Tetragonal BaSrIn2Al2Te8 from first principles

BaSrIn2Al2Te8 was built from BaInAlTe4 (P4/nbm; itself a constructed crystal) by replacing 50% of the Ba by Sr in an ordered pattern.

We optimised the atoms and lattice with plane-wave HSE06 in VASP, keeping the symmetry. For comparison we relaxed it with r2SCAN (VASP) and the machine-learned potential PET-MAD-S 1.6+D3(BJ).

Computing times, on virtual CPUs of a shared Intel Xeon server
Method | k-points | One run
HSE06 (VASP) | 2×2×2 | not given
r2SCAN (VASP) | 3×3×4 | not given
r2SCAN+rVV10 (VASP) | 3×3×4 | not given
TASK (GPAW) | 3×3×4 | 13 min on 4 CPUs
RS-DDH (VASP) | 2×2×2 | not given
PET-MAD-S 1.6+D3(BJ) | n/a | under 1 s on 1 CPU
One run is the wall time to compute the 14-atom cell from scratch, at fixed geometry with those k-points, plus any analysis of its bands, orbitals and charges, which differs between methods. One run of RS-DDH (VASP) leaves out the run for its permittivity. Semilocal runs correct the energies, forces and stresses of HSE06 (VASP) for a coarse k-mesh, and a single run's time leaves them out.

Spin-orbit coupling is left out of the properties listed below, though the crystal holds Te. The HSE06 k-mesh is coarse, which can put its gap about 0.05 eV off.

Method | Band gap (eV) | Formation energy (eV/atom) | Volume per atom (Å³) | Bulk modulus (GPa)
HSE06 | 1.59 | −0.985 | 36.66 | n/a
r2SCAN | 1.24 | −1.002 | 37.00 | n/a
PET-MAD-S 1.6+D3(BJ) | n/a | −1.006 | 35.66 | 25

In HSE06 the gap is indirect; the conduction edge is mainly In s and Te p. Local-orbital PBEsol in the program SIESTA disagrees on the band gap, giving 0.64 eV. PBEsol in the program VASP disagrees on the band gap, giving 0.74 eV.

At 0 K, PET-MAD-S 1.6+D3(BJ) finds no imaginary vibration in a supercell of 28 atoms.

The crystal is tetragonal (P422). Its primitive cell in extended XYZ format, in Å:
14
Lattice="8.542 0 0 0 8.542 0 0 0 7.0346" pbc="T T T"
Al 4.271 0 0
Al 0 4.271 0
In 4.271 0 3.517
In 0 4.271 3.517
Te 7.108 5.775 1.63
Te 5.775 7.108 5.405
Te 2.767 7.108 1.63
Te 1.434 5.775 5.405
Te 1.434 2.767 1.63
Te 2.767 1.434 5.405
Te 5.775 1.434 1.63
Te 7.108 2.767 5.405
Sr 0 0 0
Ba 4.271 4.271 0